Relaxed structures: La4As3Se

One point defect at a time was put into La4As3Se: Se vacancy; La vacancy (next to 4 As and 2 Se). The perfect cell has 32 atoms. Its lattice was held, and the atoms relaxed.

La4As3Se (P2/c), relaxed in r2SCAN:
{"group": "P2/c", "cell": {"a": 7.565, "b": 8.736, "c": 7.563, "beta": 109.5}, "sites": [["As", "2e", 0, 0.1237, 0.25], ["As", "2e", 0, 0.3737, 0.75], ["As", "2f", 0.5, 0.3734, 0.25], ["La", "4g", 0.2434, 0.1288, 0.0007], ["La", "4g", 0.248, 0.3786, 0.4968], ["Se", "2f", 0.5, 0.1238, 0.75]]}

La4As3Se (P2/c), relaxed in PBEsol:
{"group": "P2/c", "cell": {"a": 7.458, "b": 8.611, "c": 7.459, "beta": 109.5}, "sites": [["As", "2e", 0, 0.1239, 0.75], ["As", "2e", 0, 0.3738, 0.25], ["As", "2f", 0.5, 0.3736, 0.75], ["La", "4g", 0.2448, 0.1279, 0.5004], ["La", "4g", 0.2482, 0.3778, 0.9976], ["Se", "2f", 0.5, 0.1241, 0.25]]}

A neutral Se vacancy in La4As3Se (P2/c), 32-atom cell, relaxed in r2SCAN:
31
Lattice="5.0403 0 7.1296 0 8.7357 0 -10.0897 0 7.1292" pbc="T T T"
As -0.622 1.077 1.781
As -0.621 5.476 1.782
La 0.622 3.307 3.542
La -3.108 1.132 3.557
La -3.15 5.423 3.581
La 0.559 7.614 3.586
Se 1.893 1.079 5.343
As -1.894 3.265 5.347
As 1.894 5.478 5.339
As -1.894 7.656 5.347
Se -5.68 1.079 5.351
As -5.681 5.478 5.355
La -8.254 1.13 7.129
La -0.68 1.132 7.137
La -8.21 5.418 7.1
La -0.638 5.423 7.113
La -4.346 7.614 7.109
La 3.203 7.61 7.124
La -4.409 3.307 7.153
La 3.145 3.305 7.159
As -3.165 1.077 8.913
As -6.938 3.261 8.912
As 0.627 3.266 8.912
As -3.166 5.476 8.912
Se 0.627 7.655 8.912
La -5.623 1.13 10.695
La -1.892 3.305 10.664
La -5.667 5.418 10.723
La -1.949 7.61 10.7
As -4.418 3.263 12.476
As -4.418 7.655 12.476

A neutral Se vacancy in La4As3Se (P2/c), 32-atom cell, relaxed in PBEsol:
31
Lattice="4.9682 0 7.0312 0 8.611 0 -9.947 0 7.0319" pbc="T T T"
As -0.611 1.062 1.755
As -0.61 5.398 1.757
La -3.077 1.11 3.509
La 0.611 3.253 3.499
La -3.106 5.349 3.525
La 0.547 7.512 3.544
Se -5.601 1.066 5.28
Se 1.867 1.066 5.267
As -1.867 3.219 5.274
As -5.603 5.4 5.286
As 1.868 5.4 5.262
As -1.867 7.544 5.274
La -8.132 1.117 7.022
La -0.657 1.11 7.038
La -4.345 3.253 7.048
La -8.1 5.338 7.002
La -0.628 5.349 7.022
La -4.281 7.512 7.004
La 3.143 7.509 7.028
La 3.095 3.251 7.058
As -3.124 1.062 8.792
As -6.841 3.215 8.79
As 0.617 3.221 8.789
As -3.124 5.398 8.79
Se 0.617 7.543 8.789
La -1.861 3.251 10.52
La -5.549 1.117 10.558
La -5.581 5.338 10.577
La -1.909 7.509 10.55
As -4.356 3.218 12.305
As -4.356 7.544 12.305

A neutral La vacancy (next to 4 As and 2 Se) in La4As3Se (P2/c), 32-atom cell, relaxed in r2SCAN:
31
Lattice="5.0403 0 7.1296 0 8.7357 0 -10.0897 0 7.1292" pbc="T T T"
As -0.701 1.071 1.836
As -0.629 5.467 1.783
La 0.659 3.269 3.478
La 0.608 7.642 3.511
La -3.111 1.125 3.563
La -3.142 5.43 3.587
Se -5.61 1.074 5.302
Se 1.89 1.08 5.348
As -5.667 5.471 5.343
As -1.891 3.272 5.356
As 1.858 5.479 5.366
As -1.894 7.651 5.357
La -0.689 1.127 7.137
La 3.232 3.27 7.139
La -8.207 5.41 7.099
La -0.638 5.43 7.107
La -4.425 7.634 7.141
La 3.279 7.645 7.111
La -4.472 3.282 7.171
As -3.15 1.081 8.908
As 0.618 3.271 8.907
As -3.137 5.478 8.895
Se -6.919 7.623 8.934
Se 0.62 7.651 8.909
As -6.904 3.313 8.951
La -5.624 1.136 10.701
La -1.944 3.283 10.728
La -5.687 5.441 10.712
La -1.989 7.636 10.759
As -4.441 3.304 12.438
As -4.445 7.607 12.43

A neutral La vacancy (next to 4 As and 2 Se) in La4As3Se (P2/c), 32-atom cell, relaxed in PBEsol:
31
Lattice="4.9682 0 7.0312 0 8.611 0 -9.947 0 7.0319" pbc="T T T"
As -0.678 1.057 1.801
As -0.621 5.388 1.758
La 0.641 3.222 3.448
La -3.075 1.103 3.516
La -3.097 5.36 3.532
La 0.607 7.534 3.468
Se -5.542 1.061 5.238
Se 1.863 1.067 5.273
As -1.865 3.225 5.281
As -5.587 5.392 5.269
As 1.834 5.399 5.291
As -1.867 7.542 5.282
La -0.666 1.102 7.035
La 3.175 3.222 7.038
La -8.091 5.346 7.008
La -0.632 5.359 7.016
La -4.366 7.529 7.043
La 3.205 7.537 7.018
La -4.397 3.231 7.062
As -3.105 1.066 8.786
As 0.609 3.225 8.786
As -6.812 3.259 8.82
As -3.096 5.398 8.776
Se -6.826 7.52 8.806
Se 0.612 7.541 8.788
La -5.557 1.109 10.553
La -1.91 3.23 10.58
La -5.603 5.365 10.563
La -1.942 7.53 10.599
As -4.373 3.246 12.277
As -4.378 7.507 12.266
